Relaxed surfaces of SbRh3S6 (R3)

Miller indices refer to the conventional cell with roughly a = 6.1 Å, c = 16.7 Å. A slab's termination, or an adsorbate's site, needn't be the most stable one. Unless it was free, the lattice is the bulk crystal's, which may come from another functional.

A (0001) slab (9 Rh, 18 S and 3 Sb atoms), relaxed in r2SCAN with the first 12 atoms held:
30
Lattice="6.208 0 0 -3.104 5.3763 0 0 0 30.0147" pbc="T T F"
Rh 0 0 11.951
Sb 0 3.584 12.617
S 1.764 0.211 13.663
S 5.143 1.422 13.663
S 2.405 3.743 13.663
Rh 3.104 1.792 14.768
Rh 0 0 15.203
S 4.041 0.081 16.255
S 1.153 1.836 16.255
S 4.117 3.459 16.255
Rh 0 3.584 17.398
Sb 3.104 1.792 18.064
Sb 0 0 7.349
S 2.382 0.061 8.18
S 4.964 2.032 8.18
S 1.966 3.283 8.18
Rh 0 3.584 9.434
Rh 3.104 1.792 9.657
S 1.002 1.879 10.823
S -1.978 3.569 10.823
S 0.976 5.305 10.823
S -0.729 1.931 19.094
S 1.796 3.78 19.094
S -1.067 5.042 19.094
Rh 0 0 20.298
Rh 0 3.584 20.589
S 0.954 1.698 21.714
S -2.111 3.701 21.714
S 1.156 5.354 21.714
Rh 3.104 1.792 22.218

A (01-12) slab (9 Rh, 18 S and 3 Sb atoms), relaxed in r2SCAN with the first 10 atoms held:
30
Lattice="6.208 0 0 0 6.5204 0 0 0 26.1516" pbc="T T F"
S 4.117 1.305 11.661
S 5.143 4.54 11.938
Rh 0 2.328 12.185
Rh 3.104 5.667 12.237
S 1.764 3.875 12.949
S 1.153 0.413 13.017
Sb 3.104 1.9 14.048
Rh 0 5.045 13.973
S 5.509 2.861 14.49
S 4.041 5.969 14.484
S 0.994 4.227 7.288
S 2.099 1.02 7.391
Rh 0.105 2.108 7.898
Rh 2.955 5.317 7.869
S 4.852 0.322 8.408
S 4.226 3.388 8.522
Rh 3.085 1.497 9.501
Sb 6.137 4.895 9.5
S 0.962 2.458 10.034
S 2.329 5.865 10.031
S 0.959 4.864 16.275
S 2.007 1.487 16.373
Rh 0.015 2.659 16.69
Rh 3.111 5.836 16.661
S 4.905 0.837 17.453
S 4.239 3.898 17.483
Rh 3.029 2.024 18.267
Sb 0.119 5.357 18.783
S 0.918 2.896 18.921
S 2.477 6.316 18.931

A (10-17) slab (15 Rh, 30 S and 5 Sb atoms), relaxed in r2SCAN with the first 20 atoms held:
50
Lattice="6.208 0 0 -3.104 13.6763 0 0 0 25.9303" pbc="T T F"
S 2.405 3.704 10.93
Rh 0 7.751 11.008
S -1.951 11.417 11.453
Rh 3.104 1.524 11.85
S -1.065 5.833 11.854
Sb 0 3.433 11.952
S 0.937 13.027 12.152
S 1.764 6.943 12.336
Rh 0 10.865 12.834
S 1.013 1.183 12.947
S -0.699 8.635 13.071
Rh 3.104 12.682 13.149
S 4.257 2.672 13.594
Rh 0 6.455 13.991
S 2.039 10.764 13.996
Sb 3.104 8.364 14.094
S 0.937 4.282 14.293
S -1.34 11.875 14.478
Rh 0 2.12 14.975
S 4.117 6.115 15.089
S 4.278 1.217 7.368
S 0.997 2.968 7.921
Sb 0.202 12.75 8.242
Rh 0.049 0.944 8.706
S 4.156 4.901 8.651
S 2.533 12.253 8.823
Rh 3.117 2.691 8.981
S 1.131 6.451 9.277
Rh 0.056 4.444 9.402
S 2.105 0.698 9.783
S 4.023 8.148 9.935
Rh 3.03 10.245 10.052
S 4.933 1.939 10.321
Rh 3.074 5.985 10.561
S 0.877 9.932 10.713
Rh 3.105 3.915 15.355
S 2.262 13.539 15.358
S 1.124 7.596 15.69
Rh 3.042 11.256 15.997
S 1.991 1.987 16.168
Sb -0.152 13.139 16.302
S 4.042 9.218 16.435
S 4.96 3.151 16.675
Rh 3.049 7.054 17.009
S 1.085 10.86 17.152
Rh 0.04 8.734 17.31
S 2.4 4.879 17.395
S -1.195 6.987 18.24
Sb 0.039 4.793 18.292
S 1.642 7.778 18.703

A (2-1-13) slab (12 Rh, 24 S and 4 Sb atoms), relaxed in r2SCAN with the first 18 atoms held:
40
Lattice="6.5204 0 0 2.9553 10.3385 0 0 0 24.7976" pbc="T T F"
S 0.975 1.365 10.552
S 2.251 5.333 10.791
Rh 4.435 6.188 10.954
S 3.265 8.221 11.109
S 4.261 0.562 11.247
Rh 5.057 9.738 11.169
S 6.324 7.642 11.313
S 5.359 4.014 11.435
Sb 1.29 3.359 12.234
Rh 8.239 6.964 12.564
S 3.93 6.112 13.249
S 5.206 10.08 13.488
Rh 4.435 0.596 13.65
S 3.265 2.629 13.806
Rh 5.057 4.146 13.866
S 7.216 5.309 13.944
S 6.324 2.05 14.01
S 8.314 8.761 14.131
Rh 5.415 7.553 7.678
S 7.569 6.973 7.774
S 5.789 0.632 8.091
S 6.821 3.477 8.317
Rh 1.5 1.468 8.426
S 3.338 2.897 8.516
Rh 2.161 4.994 8.564
S 4.33 5.971 8.644
S 5.415 9.567 8.73
Sb 7.895 8.965 9.47
Rh 5.253 2.237 9.83
Rh 1.701 1.39 15.187
Sb 4.294 8.056 15.191
S 3.884 0.658 16.009
S 5.121 4.564 16.157
Rh 7.35 5.417 16.283
Rh 7.98 8.932 16.393
S 3.589 10.062 16.584
S 6.289 7.424 16.742
S 1.733 3.22 16.837
S 2.597 6.92 16.778
Sb 4.09 2.772 17.463
